Relaxed point defects in ZnAsSr2CaGaO4 (P21/m)

Each is one defect in a periodic cell, named by the atoms that it adds and removes. Nearby atoms may have rearranged, and its site needn't be the most stable one. Unless it was free, the lattice is the bulk crystal's, which may come from another functional.

As in place of one O atom (As11Ca10Ga10O39Sr20Zn10, charge -1), loosely relaxed in r2SCAN:
100
Lattice="-3.8828 -7.7311 -0.0139 7.7657 -3.8655 0.0278 -0.0341 -3.8655 20.9814" pbc="T T T"
Zn 2.917 -10.63 0.017
Zn 0.966 -8.695 0.014
Zn 4.847 -8.7 0.025
Zn -0.969 -6.759 0.007
Zn 2.913 -6.769 0.023
Zn 0.968 -4.829 0.007
Zn 4.848 -4.839 0.023
Zn -0.969 -2.895 0.014
Zn 2.917 -2.904 0.022
Zn 0.966 -0.97 0.012
As -2.915 -6.769 1.579
As 0.973 -6.762 1.594
As 4.855 -6.768 1.613
As 0.974 -2.903 1.597
As 4.862 -2.907 1.608
Sr -0.961 -8.705 3.201
Sr 2.923 -8.7 3.249
Sr -0.965 -4.837 3.218
Sr 2.917 -4.838 3.236
Sr 6.803 -4.845 3.271
O 2.93 -10.644 4.846
O -2.887 -8.706 4.807
O 0.974 -8.71 4.813
O 4.864 -8.705 4.839
O -0.967 -6.771 4.816
O 0.975 -4.828 4.839
O 2.907 -6.764 4.867
O 4.855 -4.85 4.866
O -0.97 -2.907 4.861
O 2.926 -2.913 4.855
Ga 1.008 -10.644 5.182
Ga -2.901 -6.773 5.19
Ga 0.964 -6.779 5.201
Ga 4.852 -6.787 5.226
Ga 0.969 -2.886 5.191
Sr -0.905 -8.801 6.765
Sr -0.905 -4.777 6.808
Sr 2.926 -4.836 6.795
Sr 2.911 -8.693 6.927
O 0.974 -10.616 7.05
Sr 6.765 -4.812 6.984
O 4.859 -10.641 7.083
O 0.914 -6.772 7.063
O 4.821 -6.814 7.1
O 0.974 -2.904 7.068
Ca -2.052 -6.862 9.095
O -0.988 -8.957 9.246
O 2.515 -8.485 9.292
O -0.606 -4.962 9.265
O 2.795 -4.911 9.279
O 6.138 -4.837 9.291
Ca 1.166 -3.163 9.332
Ca 1.056 -10.466 9.357
Ca 1.164 -6.639 9.399
Ca 4.631 -6.492 9.373
Ca 2.549 -12.448 11.546
O 0.764 -10.691 11.648
As 4.785 -10.643 11.567
Ca -1.105 -9.08 11.599
Ca 2.828 -8.542 11.578
O 4.969 -6.666 11.642
Ca -0.995 -4.556 11.558
O 1.141 -3.137 11.631
O 1.406 -6.668 11.681
Ca 2.852 -4.835 11.667
O 2.783 -12.628 13.927
O -0.936 -8.79 13.902
O 2.791 -8.627 13.932
O 2.911 -4.822 13.941
O -0.938 -4.712 13.891
Sr 0.906 -6.747 14.035
Sr -2.959 -10.608 14.104
Sr 0.952 -10.626 14.119
Sr 4.799 -6.769 14.112
Sr 4.785 -10.625 14.368
Ga 2.833 -12.585 15.793
Ga -0.985 -8.717 15.768
Ga 2.833 -8.655 15.792
Ga 6.776 -8.66 15.788
Ga 2.872 -4.83 15.8
O 4.813 -12.56 16.136
O 4.807 -8.686 16.134
O -1.022 -6.752 16.109
O 0.919 -12.563 16.191
O -1.009 -10.633 16.183
O 2.867 -10.624 16.159
O 0.919 -8.694 16.205
O 6.755 -6.758 16.239
O 2.863 -6.749 16.205
O 0.932 -4.814 16.151
Sr -2.948 -10.618 17.747
Sr 0.911 -6.747 17.744
Sr 0.93 -10.631 17.768
Sr 4.808 -10.624 17.779
Sr 4.804 -6.771 17.778
As -1.01 -12.563 19.417
As 2.874 -12.561 19.424
As -1.012 -8.687 19.412
As 2.873 -8.698 19.423
As 6.756 -8.699 19.437

As in place of one Sr atom (As11Ca10Ga10O40Sr19Zn10, charge +1), loosely relaxed in r2SCAN:
100
Lattice="-3.8828 -7.7311 -0.0139 7.7657 -3.8655 0.0278 -0.0341 -3.8655 20.9814" pbc="T T T"
Zn 2.907 -10.633 0.011
Zn 0.958 -8.69 0.008
Zn -0.977 -6.75 0.001
Zn 2.899 -6.764 0.016
As -2.919 -6.765 1.579
As 0.961 -6.759 1.599
As 4.85 -6.765 1.595
As 0.961 -2.896 1.577
As 4.842 -2.903 1.597
Sr -0.972 -8.712 3.24
Sr 2.917 -8.701 3.246
Sr -0.978 -4.826 3.247
Sr 2.914 -4.823 3.265
Sr 6.792 -4.839 3.286
O 2.91 -10.636 4.92
O -2.912 -8.711 4.872
O 0.978 -8.708 4.89
O 4.847 -8.7 4.93
O -0.973 -6.772 4.879
O 2.918 -6.765 4.911
O 0.972 -4.822 4.893
O 4.85 -4.831 4.923
O -0.978 -2.904 4.918
O 2.913 -2.9 4.961
Ga -2.916 -6.783 5.222
Ga 0.97 -6.76 5.205
Ga 0.973 -10.643 5.268
Ga 4.86 -6.758 5.278
Ga 0.96 -2.898 5.273
Sr -0.945 -8.687 6.831
Sr 2.901 -8.704 6.799
Sr -0.986 -4.865 6.849
Sr 2.923 -4.824 6.883
Sr 6.805 -4.832 6.945
O 4.847 -10.669 7.134
O 0.952 -6.77 7.088
O 0.997 -10.619 7.17
O 4.835 -6.753 7.172
O 0.935 -2.88 7.164
Ca 1.08 -6.695 9.293
O -1.329 -5.013 9.326
Ca 5.002 -10.797 9.376
Ca 1.354 -10.534 9.432
O -1.152 -8.674 9.377
O 2.801 -8.562 9.365
Ca 4.74 -7.211 9.362
O 2.523 -4.821 9.371
Ca 1.278 -2.817 9.382
O 3.049 -12.195 9.484
Ca -0.603 -8.501 11.546
Ca -0.968 -4.81 11.521
Ca 2.874 -13.033 11.586
O 5.051 -6.961 11.617
O 1.048 -6.733 11.632
Ca 2.527 -4.836 11.623
O 0.986 -10.13 11.655
Ca 2.749 -8.509 11.679
O 0.724 -3.151 11.657
O 5.396 -10.653 11.873
As 5.345 -10.65 13.652
O 2.775 -12.685 13.796
O -1.222 -8.24 13.84
O -1.233 -5.341 13.847
O 2.908 -4.831 13.831
O 2.814 -8.537 13.877
Sr 1.101 -10.672 14.078
Sr -2.938 -10.566 14.186
Sr 4.765 -6.777 14.165
Sr 1.023 -6.749 14.242
Ga 2.905 -12.515 15.668
Ga 2.923 -8.743 15.727
Ga 2.901 -4.814 15.723
Ga 6.668 -8.778 15.831
Ga -1.062 -8.609 15.813
O -1.019 -10.578 15.931
O 6.743 -6.831 15.939
O 0.887 -8.677 15.988
O 0.902 -4.819 15.955
O 0.944 -12.561 16.068
O 2.797 -10.627 16.128
O 2.862 -6.74 16.12
O 4.78 -12.629 16.158
O 4.786 -8.65 16.205
O -0.996 -6.759 16.308
Sr -2.992 -10.664 17.714
Sr 0.896 -10.611 17.706
Sr 4.742 -10.638 17.748
Sr 0.969 -6.767 17.782
Sr 4.811 -6.727 17.756
As 2.855 -12.566 19.409
As -1.016 -12.541 19.387
As -1.027 -8.702 19.374
As 2.86 -8.701 19.404
As 6.743 -8.695 19.408
Zn 4.801 -12.567 20.991
Zn 0.918 -8.697 20.979
Zn 4.802 -8.7 20.989
Zn -1.014 -6.763 20.965
Zn 2.87 -6.764 20.983
Zn 0.919 -4.825 20.978

As in place of one Sr atom (As11Ca10Ga10O40Sr19Zn10, charge -1), relaxed in r2SCAN:
100
Lattice="-3.8828 -7.7311 -0.0139 7.7657 -3.8655 0.0278 -0.0341 -3.8655 20.9814" pbc="T T T"
Zn 2.91 -10.607 0.014
Zn 0.967 -8.677 0.022
Zn 4.835 -8.681 0.034
Zn -0.969 -6.733 0.033
Zn 0.961 -4.819 0.03
Zn 4.852 -4.822 0.043
Zn -0.976 -2.875 0.033
Zn 2.909 -2.874 0.037
Zn 0.959 -0.959 0.02
Zn 2.914 -6.738 0.054
As -2.92 -6.764 1.604
As 0.97 -6.762 1.639
As 0.971 -2.895 1.632
As 4.855 -2.895 1.635
As 4.854 -6.765 1.652
Sr -0.971 -8.709 3.245
Sr -0.972 -4.856 3.247
Sr 2.924 -8.719 3.268
Sr 2.923 -4.843 3.261
Sr 6.797 -4.839 3.28
O 2.923 -10.651 4.942
O -2.911 -8.717 4.881
O 0.978 -8.721 4.872
O 4.863 -8.738 4.924
O -0.969 -6.791 4.917
O 2.925 -6.788 4.906
O 0.975 -4.858 4.884
O 4.862 -4.851 4.922
O -0.975 -2.923 4.88
O 2.914 -2.917 4.919
Ga 0.983 -10.646 5.244
Ga 0.982 -6.793 5.232
Ga 0.964 -2.921 5.225
Ga -2.909 -6.797 5.269
Ga 4.86 -6.8 5.25
Sr -0.944 -8.739 6.845
Sr 2.925 -8.717 6.92
Sr -0.95 -4.879 6.857
Sr 2.934 -4.861 6.858
Sr 6.786 -4.862 6.922
O 0.966 -10.63 7.124
O 0.968 -6.802 7.112
O 4.849 -6.828 7.132
O 0.921 -2.926 7.102
O 4.864 -10.68 7.197
O -1.123 -8.797 9.301
O 2.627 -4.836 9.275
Ca 1.158 -3.013 9.33
Ca 1.202 -10.614 9.381
O 2.697 -8.703 9.4
Ca 5.061 -6.846 9.383
Ca 1.142 -6.691 9.384
O -1.072 -4.95 9.387
O 6.405 -4.927 9.363
Ca -2.553 -6.9 9.45
Ca -1.023 -9.162 11.522
O 4.672 -11.637 11.565
O 0.756 -10.792 11.611
Ca 2.945 -8.263 11.645
O 4.92 -6.87 11.642
O 1.368 -6.598 11.622
Ca 2.892 -4.802 11.617
O 1.167 -3.129 11.616
Ca 2.599 -12.597 11.663
Ca -0.662 -4.665 11.678
As 5.45 -10.808 13.022
O -1.174 -8.478 13.727
O 2.705 -8.532 13.822
O 2.638 -12.687 13.902
O 2.918 -4.814 13.89
O -0.791 -4.532 13.902
Sr 1.016 -10.632 14.135
Sr 0.961 -6.658 14.102
Sr -2.963 -10.523 14.167
Sr 4.827 -6.784 14.19
Ga 2.899 -12.473 15.734
Ga 2.915 -8.695 15.659
Ga -1.089 -8.538 15.686
Ga 6.731 -8.647 15.753
Ga 2.882 -4.784 15.755
O -1.027 -10.513 15.971
O 0.862 -8.627 15.996
O 4.811 -8.58 16.145
O 2.869 -6.746 16.125
O 0.896 -12.491 16.185
O 4.798 -12.54 16.183
O 2.782 -10.564 16.168
O -0.964 -6.668 16.155
O 6.756 -6.694 16.227
O 0.969 -4.765 16.157
Sr 4.788 -10.552 17.637
Sr -2.954 -10.59 17.724
Sr 0.865 -10.53 17.693
Sr 0.957 -6.739 17.7
Sr 4.806 -6.696 17.759
As -1.011 -12.521 19.436
As 2.868 -12.508 19.439
As -1.021 -8.652 19.434
As 2.87 -8.675 19.453
As 6.752 -8.681 19.453

As in place of one Sr atom (As11Ca10Ga10O40Sr19Zn10, charge -3), loosely relaxed in r2SCAN:
100
Lattice="-3.8828 -7.7311 -0.0139 7.7657 -3.8655 0.0278 -0.0341 -3.8655 20.9814" pbc="T T T"
Zn 0.95 -4.828 0.039
Zn 2.889 -10.629 0.054
Zn 0.957 -8.693 0.06
Zn 4.829 -8.694 0.079
Zn -0.99 -6.756 0.053
Zn 2.895 -6.766 0.075
Zn 4.832 -4.842 0.075
Zn -0.994 -2.896 0.065
Zn 2.896 -2.907 0.072
Zn 0.947 -0.966 0.051
As -2.94 -6.767 1.647
As 0.947 -6.76 1.662
As 4.827 -6.767 1.697
As 0.947 -2.901 1.667
As 4.836 -2.898 1.682
Sr -0.995 -8.695 3.266
Sr 2.884 -8.701 3.297
Sr -0.999 -4.841 3.259
Sr 2.88 -4.831 3.283
Sr 6.773 -4.825 3.302
O 2.892 -10.631 4.939
O -2.939 -8.691 4.871
O 0.94 -8.699 4.888
O 4.827 -8.704 4.903
O -1.003 -6.766 4.886
O 2.869 -6.764 4.911
O 0.935 -4.832 4.884
O 4.824 -4.828 4.892
O -1.01 -2.9 4.873
O 2.879 -2.9 4.907
Ga 0.947 -10.63 5.244
Ga 4.816 -6.766 5.238
Ga 0.93 -2.893 5.224
Ga 4.831 -10.63 5.293
Ga 0.927 -6.766 5.269
Sr -0.992 -8.75 6.888
Sr -0.991 -4.802 6.867
Sr 2.886 -4.838 6.904
Sr 2.872 -8.675 6.958
Sr 6.755 -4.819 6.961
O 0.932 -10.621 7.111
O 0.886 -6.76 7.139
O 4.784 -6.77 7.103
O 0.898 -2.898 7.088
O 4.853 -10.642 7.177
O 2.435 -12.592 9.306
O -1.174 -8.965 9.272
O 2.545 -8.581 9.333
O 2.607 -4.864 9.277
O -1.091 -4.626 9.265
Ca 1.085 -10.519 9.413
Ca -2.402 -6.809 9.438
Ca 4.97 -6.712 9.368
Ca 1.083 -3.058 9.363
Ca 1.096 -6.72 9.519
O -1.184 -6.819 11.366
Ca 2.556 -12.548 11.624
O 0.764 -10.847 11.617
Ca -1.095 -9.089 11.63
Ca 3.048 -8.366 11.643
O 4.947 -6.766 11.627
O 1.637 -6.64 11.641
Ca 2.877 -4.778 11.646
Ca -0.969 -4.556 11.645
O 1.065 -3.109 11.616
As 4.834 -10.683 12.255
O 2.628 -12.743 13.88
O -0.767 -8.939 13.866
O 2.629 -8.529 13.873
Sr 0.768 -6.768 13.884
O 2.899 -4.796 13.928
O -0.772 -4.582 13.876
Sr 0.994 -10.66 14.123
Sr -2.935 -10.533 14.104
Sr 4.788 -6.816 14.172
Ga 2.894 -12.535 15.702
Ga -1.011 -8.671 15.68
Ga 2.857 -8.716 15.689
Ga 6.739 -8.714 15.706
Ga 2.847 -4.834 15.778
O 4.819 -12.611 16.138
O 4.804 -8.634 16.134
O -0.962 -6.758 16.122
O 0.914 -12.561 16.192
O -1.022 -10.628 16.199
O 2.81 -10.635 16.163
O 0.921 -8.711 16.224
O 2.875 -6.764 16.195
O 6.747 -6.748 16.23
O 0.926 -4.818 16.198
Sr 4.808 -10.62 17.55
Sr -2.97 -10.631 17.702
Sr 0.902 -10.63 17.725
Sr 0.933 -6.769 17.687
Sr 4.81 -6.752 17.73
As -1.021 -12.568 19.482
As 2.873 -12.548 19.483
As -1.036 -8.68 19.47
As 2.875 -8.706 19.485
As 6.734 -8.71 19.497

As in place of one Sr atom (As11Ca10Ga10O40Sr19Zn10, charge -2, atomic moments summing to 0.5 μB), relaxed in r2SCAN:
100
Lattice="-3.8828 -7.7311 -0.0139 7.7657 -3.8655 0.0278 -0.0341 -3.8655 20.9814" pbc="T T T"
Zn 2.893 -10.628 0.046
Zn 0.955 -8.693 0.048
Zn -0.985 -6.756 0.049
Zn 0.952 -4.83 0.036
Zn 0.947 -0.967 0.048
Zn 4.829 -8.695 0.072
Zn 2.899 -6.766 0.07
Zn 4.833 -4.844 0.071
Zn -0.99 -2.896 0.062
Zn 2.898 -2.906 0.064
As -2.933 -6.768 1.638
As 0.956 -6.764 1.655
As 4.834 -6.768 1.689
As 0.954 -2.903 1.66
As 4.841 -2.899 1.67
Sr -0.984 -8.698 3.248
Sr -0.99 -4.844 3.244
Sr 2.899 -8.706 3.281
Sr 2.894 -4.833 3.267
Sr 6.783 -4.826 3.286
O 2.908 -10.634 4.947
O -2.925 -8.695 4.874
O 0.956 -8.705 4.884
O 4.841 -8.709 4.916
O -0.988 -6.771 4.896
O 2.89 -6.768 4.912
O 0.95 -4.838 4.887
O 4.839 -4.828 4.901
O -0.996 -2.902 4.873
O 2.894 -2.902 4.914
Ga 0.963 -10.632 5.242
Ga 4.833 -6.767 5.233
Ga 0.946 -2.898 5.213
Ga -2.92 -6.771 5.256
Ga 0.948 -6.773 5.25
Sr -0.968 -4.809 6.837
Sr -0.971 -8.751 6.853
Sr 2.897 -8.688 6.923
Sr 2.9 -4.836 6.871
Sr 6.774 -4.831 6.928
O 0.948 -10.621 7.122
O 0.921 -6.781 7.129
O 4.807 -6.771 7.107
O 0.908 -2.9 7.087
O 4.868 -10.647 7.176
O 2.501 -12.599 9.333
O -1.198 -8.874 9.282
O 2.629 -4.847 9.275
O -1.113 -4.726 9.278
Ca 1.102 -3.022 9.344
Ca 1.151 -10.559 9.409
O 2.64 -8.612 9.368
Ca -2.439 -6.818 9.376
Ca 5.003 -6.76 9.354
Ca 1.155 -6.696 9.452
O -1.387 -6.814 11.456
O 0.743 -10.857 11.61
Ca -1.059 -9.103 11.62
O 4.927 -6.786 11.629
O 1.505 -6.617 11.637
Ca 2.833 -4.766 11.647
Ca -0.901 -4.575 11.647
O 1.057 -3.088 11.61
Ca 2.491 -12.613 11.653
Ca 3.012 -8.275 11.674
As 4.743 -10.679 12.309
O -0.838 -8.886 13.848
O 2.633 -12.72 13.884
O 2.635 -8.523 13.876
O 2.888 -4.808 13.925
O -0.809 -4.612 13.874
Sr 0.822 -6.743 14.002
Sr -2.948 -10.553 14.143
Sr 0.964 -10.64 14.152
Sr 4.794 -6.812 14.221
Ga 2.884 -12.527 15.717
Ga -1.037 -8.654 15.686
Ga 2.854 -8.717 15.704
Ga 6.722 -8.712 15.724
Ga 2.846 -4.828 15.786
O 4.803 -12.605 16.14
O 4.793 -8.632 16.141
O -0.975 -6.75 16.128
O 0.907 -12.557 16.184
O -1.03 -10.618 16.167
O 2.799 -10.627 16.164
O 0.904 -8.7 16.191
O 2.864 -6.761 16.183
O 6.738 -6.748 16.214
O 0.918 -4.816 16.177
Sr 4.796 -10.617 17.583
Sr -2.975 -10.629 17.715
Sr 0.891 -10.618 17.735
Sr 0.926 -6.768 17.706
Sr 4.804 -6.748 17.753
As -1.026 -12.563 19.473
As 2.871 -12.547 19.476
As -1.036 -8.68 19.467
As 2.872 -8.706 19.478
As 6.735 -8.709 19.492

As in place of one Ca atom (As11Ca9Ga10O40Sr20Zn10, charge +1), loosely relaxed in r2SCAN:
100
Lattice="-3.8828 -7.7311 -0.0139 7.7657 -3.8655 0.0278 -0.0341 -3.8655 20.9814" pbc="T T T"
As -2.921 -6.763 1.566
As 0.963 -6.751 1.581
As 4.843 -6.758 1.58
As 0.965 -2.898 1.569
As 4.845 -2.904 1.577
Sr -0.978 -8.712 3.219
Sr 2.884 -8.685 3.235
Sr -0.991 -4.815 3.222
Sr 2.906 -4.809 3.255
Sr 6.763 -4.84 3.266
O 2.869 -10.63 4.846
O -2.928 -8.721 4.824
O -0.997 -6.759 4.835
O 0.945 -8.69 4.898
O 4.823 -8.684 4.859
O 2.881 -6.744 4.894
O 0.948 -4.804 4.871
O 4.825 -4.824 4.945
O -1.005 -2.899 4.928
O 2.903 -2.888 4.972
Ga 4.796 -10.637 5.183
Ga 0.946 -6.747 5.2
Ga 0.963 -10.617 5.289
Ga 4.823 -6.756 5.254
Ga 0.932 -2.898 5.252
Sr -1.024 -8.605 6.786
Sr -1.093 -4.924 6.832
Sr 2.864 -4.79 6.846
Sr 2.92 -8.679 6.85
Sr 6.791 -4.855 6.908
O 4.816 -10.649 7.044
O 4.787 -6.816 7.142
O 0.87 -6.722 7.076
O 1.012 -10.601 7.198
O 0.939 -2.872 7.156
O 2.657 -8.37 9.337
Ca 1.061 -6.677 9.3
Ca 1.676 -10.622 9.414
O -1.453 -8.388 9.446
Ca 4.521 -6.579 9.365
O -1.201 -5.616 9.396
O 6.424 -5.107 9.41
O 2.579 -4.875 9.365
Ca 1.192 -2.746 9.357
As -2.464 -6.869 9.708
O -2.336 -6.843 11.537
Ca 2.832 -13.119 11.592
O 1.067 -10.166 11.551
Ca 2.813 -8.437 11.613
O 4.982 -7 11.623
Ca -1.026 -4.838 11.648
Ca 2.457 -4.801 11.62
O 0.695 -3.175 11.557
Ca -0.56 -8.511 11.66
O 1.078 -6.741 11.688
O 2.915 -12.595 13.805
O -0.954 -8.717 13.845
O 2.895 -4.798 13.83
O 2.965 -8.702 13.861
O -0.991 -4.874 13.884
Sr 1.015 -10.625 14.038
Sr 4.875 -10.666 14.127
Sr -2.927 -10.639 14.154
Sr 4.824 -6.812 14.167
Sr 0.965 -6.744 14.234
Ga 2.894 -12.575 15.713
Ga -0.968 -8.724 15.737
Ga 2.912 -8.716 15.75
Ga 2.919 -4.82 15.729
Ga -0.991 -4.845 15.77
O 0.963 -12.572 16.04
O 4.84 -12.577 16.046
O 2.913 -10.652 16.057
O -0.983 -10.637 16.09
O 0.976 -8.704 16.064
O 4.841 -8.71 16.117
O -0.98 -6.789 16.092
O 2.902 -6.76 16.073
O 6.782 -6.77 16.099
O 0.963 -4.833 16.071
Sr -2.931 -10.632 17.732
Sr 0.962 -10.641 17.717
Sr 4.833 -10.653 17.751
Sr 0.963 -6.768 17.757
Sr 4.833 -6.761 17.756
As -0.992 -12.558 19.379
As 2.883 -12.565 19.393
As -0.994 -8.702 19.374
As 2.885 -8.707 19.377
As 6.771 -8.698 19.398
Zn 2.88 -14.496 20.983
Zn 0.936 -12.554 20.98
Zn 4.821 -12.565 20.985
Zn -1.005 -10.624 20.975
Zn 2.87 -10.63 20.982
Zn 0.943 -8.692 20.965
Zn 4.817 -8.7 20.967
Zn -1.005 -6.762 20.966
Zn 2.881 -6.77 20.972
Zn 0.938 -4.83 20.974

As in place of one Ca atom (As11Ca9Ga10O40Sr20Zn10, charge -1), loosely relaxed in r2SCAN:
100
Lattice="-3.8828 -7.7311 -0.0139 7.7657 -3.8655 0.0278 -0.0341 -3.8655 20.9814" pbc="T T T"
As -2.922 -6.758 1.562
As 4.846 -6.761 1.571
As 0.961 -6.745 1.554
As 0.955 -2.905 1.553
As 4.848 -2.903 1.579
Sr -0.983 -8.694 3.226
Sr 2.875 -8.663 3.283
Sr -0.99 -4.794 3.289
Sr 2.888 -4.814 3.289
Sr 6.768 -4.829 3.329
O -2.92 -8.681 4.806
O 4.812 -8.662 4.839
O -1.001 -6.75 4.798
O 2.868 -10.61 4.867
O 0.932 -8.667 4.876
O 2.859 -6.737 4.915
O 0.949 -4.782 4.885
O 4.812 -4.827 4.902
O 2.892 -2.874 4.876
O 6.766 -6.741 4.974
Ga 0.945 -10.619 5.245
Ga 4.821 -10.601 5.217
Ga 0.915 -6.716 5.242
Ga 4.829 -6.748 5.294
Ga 0.929 -2.862 5.286
Sr -1.008 -8.647 6.779
Sr 2.891 -8.696 6.941
Sr 2.878 -4.823 6.911
O 0.9 -10.578 7.11
O 4.815 -10.609 7.066
O 0.821 -6.706 7.105
Sr -1.097 -4.827 7.082
O 4.744 -6.806 7.156
Sr 6.82 -4.732 7.156
O 1.025 -2.775 7.152
O 2.399 -8.567 9.316
O 2.542 -4.903 9.336
O 2.077 -12.434 9.441
Ca 0.981 -10.457 9.375
O -0.921 -8.7 9.433
Ca 0.972 -6.791 9.36
Ca 4.889 -6.666 9.441
O -0.883 -4.08 9.411
Ca 1.078 -3.029 9.438
As -2.34 -7.388 9.645
Ca 3.013 -12.148 11.414
Ca -1.316 -5.007 11.397
O 5.201 -11.024 11.615
Ca 2.694 -8.492 11.562
O 4.655 -7.239 11.643
Ca 2.666 -4.946 11.585
O -2.345 -10.656 11.672
O 1.212 -10.413 11.69
Ca -0.786 -8.965 11.732
O 1.056 -6.75 11.678
O 2.945 -12.562 13.762
O -1.005 -4.898 13.777
O -0.905 -8.73 13.918
O 2.9 -8.726 13.872
O 2.959 -4.893 13.851
Sr -2.898 -10.669 14.024
Sr 4.841 -6.835 14.01
Sr 1.025 -10.656 14.122
Sr 4.897 -10.691 14.138
Sr 0.948 -6.781 14.121
Ga 2.913 -12.604 15.664
Ga 2.915 -8.718 15.739
Ga -0.979 -4.851 15.669
Ga 2.93 -4.869 15.72
Ga -0.953 -8.743 15.778
O -2.913 -8.731 16.032
O 0.96 -4.861 16.028
O 0.992 -12.587 16.056
O -0.968 -10.679 16.104
O 2.926 -10.67 16.07
O 0.981 -8.726 16.138
O 4.855 -8.728 16.078
O -0.982 -6.787 16.082
O 2.907 -6.785 16.119
O 6.796 -6.792 16.052
Sr -2.931 -10.666 17.678
Sr 0.978 -10.67 17.725
Sr 4.84 -10.657 17.726
Sr 0.957 -6.77 17.727
Sr 4.855 -6.785 17.703
As -1.001 -8.719 19.349
As -0.991 -12.578 19.371
As 2.895 -12.586 19.383
As 2.897 -8.709 19.367
As 6.772 -8.703 19.392
Zn 0.942 -8.696 20.939
Zn -1.009 -6.777 20.944
Zn 2.882 -14.503 20.985
Zn 0.944 -12.564 20.969
Zn 4.825 -12.57 20.98
Zn -1.014 -10.64 20.962
Zn 2.878 -10.637 20.969
Zn 4.822 -8.701 20.972
Zn 2.882 -6.779 20.976
Zn 0.934 -4.833 20.973

As in place of one Zn atom (As11Ca10Ga10O40Sr20Zn9, charge +1), loosely relaxed in r2SCAN:
100
Lattice="-3.8828 -7.7311 -0.0139 7.7657 -3.8655 0.0278 -0.0341 -3.8655 20.9814" pbc="T T T"
Zn 1.028 -8.743 0.005
Zn 4.791 -8.654 0.018
Zn 4.853 -4.835 0.017
Zn -0.991 -2.897 0.059
Zn 2.935 -2.894 0.068
As -2.975 -6.775 1.598
As 1.018 -6.756 1.615
As 4.814 -6.764 1.608
As 0.968 -2.898 1.614
As 4.876 -2.903 1.607
Sr -0.978 -8.706 3.297
Sr 2.901 -8.697 3.314
Sr -0.99 -4.826 3.297
Sr 2.916 -4.82 3.311
Sr 6.769 -4.848 3.324
O 2.893 -10.635 4.91
O -2.929 -8.703 4.863
O 0.957 -8.697 4.882
O 4.835 -8.701 4.901
O -0.991 -6.766 4.881
O 2.893 -6.762 4.911
O 0.955 -4.831 4.875
O 4.838 -4.832 4.908
O -0.994 -2.903 4.897
O 2.895 -2.899 4.91
Ga 0.954 -10.628 5.266
Ga 4.833 -10.637 5.274
Ga 0.951 -6.764 5.258
Ga 4.831 -6.766 5.282
Ga 0.95 -2.903 5.261
Sr -0.986 -8.699 6.889
Sr 2.896 -8.698 6.906
Sr -0.987 -4.833 6.889
Sr 2.896 -4.832 6.905
Sr 6.779 -4.833 6.92
O 0.928 -10.627 7.134
O 4.817 -10.636 7.143
O 0.923 -6.761 7.126
O 0.928 -2.9 7.13
O 4.81 -6.769 7.15
O 2.637 -12.573 9.341
O -1.231 -8.696 9.329
O 2.64 -8.696 9.341
O -1.239 -4.841 9.324
O 2.651 -4.824 9.344
Ca 1.144 -10.627 9.387
Ca 5.008 -10.635 9.406
Ca 1.146 -6.753 9.384
Ca 5.013 -6.771 9.406
Ca 1.132 -2.893 9.39
Ca 2.725 -12.556 11.606
Ca -1.184 -8.705 11.596
Ca 2.721 -8.699 11.605
Ca -1.169 -4.827 11.589
Ca 2.706 -4.843 11.61
O 1.199 -10.627 11.653
O 5.094 -10.624 11.67
O 1.196 -6.77 11.651
O 5.092 -6.754 11.67
O 1.203 -2.904 11.654
O -0.96 -4.832 13.844
O 2.92 -12.562 13.866
O -0.968 -8.704 13.854
O 2.917 -8.696 13.862
O 2.924 -4.826 13.868
Sr -2.93 -10.63 14.078
Sr 0.952 -10.629 14.094
Sr 4.833 -10.632 14.106
Sr 0.952 -6.765 14.091
Sr 4.836 -6.764 14.107
Ga 2.898 -12.56 15.736
Ga -0.992 -8.699 15.723
Ga 2.898 -8.694 15.73
Ga -0.986 -4.833 15.712
Ga 2.901 -4.833 15.737
O 0.958 -12.563 16.098
O 4.835 -12.562 16.113
O -0.99 -10.631 16.113
O 2.89 -10.626 16.106
O 0.953 -8.697 16.086
O 4.839 -8.697 16.096
O -0.995 -6.764 16.088
O 2.898 -6.765 16.107
O 6.78 -6.767 16.117
O 0.956 -4.833 16.087
Sr -2.943 -10.635 17.672
Sr 0.955 -10.625 17.687
Sr 4.818 -10.616 17.699
Sr 0.946 -6.766 17.671
Sr 4.847 -6.779 17.7
As -1.001 -12.626 19.365
As 2.883 -12.564 19.372
As 2.889 -8.67 19.4
As 6.767 -8.725 19.414
As -1.003 -8.629 19.368
Zn 2.876 -14.516 20.931
Zn 2.874 -10.614 20.93
As -1.006 -10.632 20.971
Zn 0.982 -8.631 20.978
Zn 0.893 -4.893 20.98
